Relaxed structures: HfFe2B2

Biaxial strain was applied to HfFe2B2 in the (001) plane. Positive strain is tensile. Indices refer to the conventional cell of the ordered crystal (I4/mmm). The atoms and the rest of the lattice relaxed, so that the only stress is the imposed one.

HfFe2B2 (I4/mmm), spin-polarized, relaxed in PBEsol (VASP):
{"group": "I4/mmm", "cell": {"a": 3.37, "c": 8.888}, "sites": [["B", "4e", 0, 0, 0.3956], ["Fe", "4d", 0, 0.5, 0.25], ["Hf", "2a", 0, 0, 0]]}

HfFe2B2 (I4/mmm), spin-polarized, relaxed in LDA (Quantum ESPRESSO):
{"group": "I4/mmm", "cell": {"a": 3.357, "c": 8.713}, "sites": [["B", "4e", 0, 0, 0.3926], ["Fe", "4d", 0, 0.5, 0.25], ["Hf", "2a", 0, 0, 0]]}

HfFe2B2 (I4/mmm), spin-polarized, relaxed in mBEEF (VASP):
{"group": "I4/mmm", "cell": {"a": 3.355, "c": 9.066}, "sites": [["B", "4e", 0, 0, 0.4016], ["Fe", "4d", 0, 0.5, 0.25], ["Hf", "2a", 0, 0, 0]]}

HfFe2B2 (I4/mmm), -0.75% biaxial strain in the (001) plane, spin-polarized, relaxed in PBEsol (VASP):
{"group": "I4/mmm", "cell": {"a": 3.345, "c": 8.938}, "sites": [["B", "4e", 0, 0, 0.3962], ["Fe", "4d", 0, 0.5, 0.25], ["Hf", "2a", 0, 0, 0]]}

HfFe2B2 (I4/mmm), +0.75% biaxial strain in the (001) plane, spin-polarized, relaxed in PBEsol (VASP):
{"group": "I4/mmm", "cell": {"a": 3.395, "c": 8.835}, "sites": [["B", "4e", 0, 0, 0.3949], ["Fe", "4d", 0, 0.5, 0.25], ["Hf", "2a", 0, 0, 0]]}

HfFe2B2 (I4/mmm), +1.5% biaxial strain in the (001) plane, spin-polarized, relaxed in PBEsol (VASP):
{"group": "I4/mmm", "cell": {"a": 3.421, "c": 8.779}, "sites": [["B", "4e", 0, 0, 0.3942], ["Fe", "4d", 0, 0.5, 0.25], ["Hf", "2a", 0, 0, 0]]}

HfFe2B2 (I4/mmm), +1.5% biaxial strain in the (001) plane, spin-polarized, relaxed in LDA (Quantum ESPRESSO):
{"group": "I4/mmm", "cell": {"a": 3.407, "c": 8.587}, "sites": [["B", "4e", 0, 0, 0.3904], ["Fe", "4d", 0, 0.5, 0.25], ["Hf", "2a", 0, 0, 0]]}

HfFe2B2 (I4/mmm), +1.5% biaxial strain in the (001) plane, spin-polarized, relaxed in mBEEF (VASP):
{"group": "I4/mmm", "cell": {"a": 3.405, "c": 8.992}, "sites": [["B", "4e", 0, 0, 0.4011], ["Fe", "4d", 0, 0.5, 0.25], ["Hf", "2a", 0, 0, 0]]}

HfFe2B2 (I4/mmm), +1.5% biaxial strain in the (001) plane, other dimensions held, spin-polarized, relaxed in PBEsol (VASP):
{"group": "I4/mmm", "cell": {"a": 3.421, "c": 8.888}, "sites": [["B", "4e", 0, 0, 0.3948], ["Fe", "4d", 0, 0.5, 0.25], ["Hf", "2a", 0, 0, 0]]}
